Relaxed surfaces of CaLaBiO2F4 (P3m1)

Miller indices refer to the conventional cell with roughly a = 4.0 Å, c = 9.8 Å. A slab's termination, or an adsorbate's site, needn't be the most stable one. Unless it was free, the lattice is the bulk crystal's, which may come from another functional.

A (0001) slab (2 Bi, 2 Ca, 8 F, 2 La and 4 O atoms), relaxed in r2SCAN with the first 8 atoms held:
18
Lattice="3.9817 0 0 -1.9909 3.4483 0 0 0 33.6191" pbc="T T F"
O 1.991 1.149 12.546
O 0 2.299 14.241
Bi 1.991 1.149 14.806
F 0 0 15.963
F 1.991 1.149 17.657
Ca 0 0 18.231
F 0 2.299 19.132
F 0 0 20.628
F 1.991 1.149 7.751
Ca 0 0 8.469
F 0 2.299 9.244
F 0 0 10.761
La 0 2.299 11.865
La 0 2.299 21.746
O 1.991 1.149 22.442
O 0 2.299 24.089
Bi 1.991 1.149 24.728
F 0 0 25.683

A (11-20) slab (6 Bi, 6 Ca, 24 F, 6 La and 12 O atoms), relaxed in r2SCAN:
54
Lattice="6.8966 0 0 0 9.8366 0 0 0 25.5944" pbc="T T F"
F 0.017 2.278 7.735
O 4.469 4.046 7.798
F 0.232 7.587 7.831
F 2.207 0.817 7.929
La 2.282 3.265 7.901
O 2.331 5.657 7.943
Bi 4.443 6.21 7.883
F 4.802 9.241 7.983
Ca 0.035 9.784 8.171
O 5.696 5.797 9.59
Bi 1.087 6.375 9.595
F 3.453 7.439 9.592
La 5.734 3.325 9.683
Ca 3.491 9.737 9.749
F 3.426 2.298 9.8
O 1.124 4.032 9.772
F 5.822 0.868 9.947
F 1.204 9.115 9.977
O 4.596 4.094 11.725
F 4.578 9.153 11.747
F 2.286 0.848 11.847
F 0.004 2.38 11.815
La 2.28 3.356 11.827
O 2.283 5.766 11.892
Bi 4.542 6.33 11.896
F 6.882 7.484 11.878
Ca 0.003 9.775 11.901
F 5.734 0.848 13.748
O 5.732 5.766 13.703
Bi 1.094 6.33 13.698
F 3.434 7.484 13.717
Ca 3.452 9.775 13.694
F 3.452 2.38 13.779
La 5.729 3.356 13.767
F 1.13 9.153 13.848
O 1.147 4.094 13.87
F 2.373 0.868 15.647
F 4.652 9.115 15.617
F 6.874 2.298 15.794
O 4.572 4.032 15.822
Ca 0.042 9.737 15.845
La 2.286 3.325 15.911
O 2.248 5.797 16.004
Bi 4.535 6.375 15.999
F 0.004 7.439 16.002
Ca 3.483 9.784 17.423
F 1.354 9.241 17.611
F 5.656 0.817 17.666
La 5.73 3.265 17.694
O 5.779 5.657 17.651
Bi 0.995 6.21 17.711
O 1.021 4.046 17.796
F 3.68 7.587 17.763
F 3.465 2.278 17.86

A (0001) slab (2 Bi, 2 Ca, 8 F, 2 La and 4 O atoms), relaxed in r2SCAN with the first 9 atoms held:
18
Lattice="3.9817 0 0 -1.9909 3.4483 0 0 0 33.8177" pbc="T T F"
F 0 0 12.991
F 1.991 1.149 14.685
Ca 0 0 15.26
F 0 2.299 16.161
F 0 0 17.657
La 0 2.299 18.665
O 1.991 1.149 19.412
O 0 2.299 21.107
Bi 1.991 1.149 21.671
F 0 0 7.892
La 0 2.299 8.982
O 1.991 1.149 9.664
O 0 2.299 11.338
Bi 1.991 1.149 11.968
F 0 0 22.723
F 1.991 1.149 24.263
Ca 0 0 25.018
F 0 2.299 25.75

A (01-11) slab (4 Bi, 4 Ca, 16 F, 4 La and 8 O atoms), relaxed in r2SCAN with the first 18 atoms held:
36
Lattice="3.9817 0 0 -1.9909 10.4235 0 0 0 27.093" pbc="T T F"
F 0 0.139 11.074
O 0 6.959 11.119
F 1.991 3.323 11.176
La 0 4.655 11.927
Ca 1.991 1.061 11.969
Bi 1.991 7.872 12.017
F 0 9.344 12.719
F 0 2.292 12.755
O 1.991 5.74 12.765
F 1.991 1.28 14.328
F 0 4.464 14.43
O 1.991 8.1 14.373
Ca 0 2.202 15.223
La 1.991 5.796 15.181
Bi 0 9.013 15.271
F 0 0.061 15.973
F 1.991 3.433 16.009
O 0 6.88 16.019
F 0 2.249 7.83
F 0 9.595 7.966
O 1.991 5.749 8.084
La 1.991 3.504 8.658
Bi 0 6.663 8.799
Ca 1.991 10.371 8.78
F 1.991 1.241 9.603
O 0 4.55 9.572
F 1.991 8.226 9.576
F 0 2.386 17.524
O 0 9.333 17.576
F 1.991 5.612 17.688
Ca 1.991 3.309 18.351
Bi 1.991 10.137 18.402
La 0 6.953 18.458
O 1.991 8.087 19.116
F 0 4.573 19.184
F 1.991 1.256 19.258

A (01-12) slab (4 Bi, 4 Ca, 16 F, 4 La and 8 O atoms), relaxed in r2SCAN with the first 14 atoms held:
36
Lattice="3.9817 0 0 0 12.0134 0 0 0 26.9496" pbc="T T F"
F 0 10.087 11.538
F 1.991 3.873 11.683
La 0 5.359 12.045
F 0 0.78 12.448
O 1.991 6.63 12.558
Ca 1.991 1.911 13.059
F 0 3.308 13.483
O 1.991 9.337 13.467
Bi 0 10.459 14.084
F 1.991 0.053 14.361
F 0 5.853 14.506
La 1.991 7.338 14.868
F 1.991 2.76 15.271
O 0 8.609 15.381
O 1.991 5.248 8.007
Bi 0 6.349 8.479
F 0 1.862 8.767
F 1.991 7.954 8.827
La 1.991 3.316 9.208
O 0 4.575 9.795
F 1.991 10.948 9.787
Ca 0 11.979 10.292
O 0 7.304 10.573
F 1.991 1.396 10.752
Bi 1.991 8.48 11.082
Ca 0 3.816 15.888
O 0 11.387 16.222
F 1.991 5.249 16.341
Bi 1.991 0.397 16.767
F 0 1.988 17.22
F 1.991 7.869 17.33
La 0 9.416 17.688
O 1.991 10.644 18.058
F 0 4.836 18.171
Ca 1.991 5.947 18.458
F 0 7.324 19.099
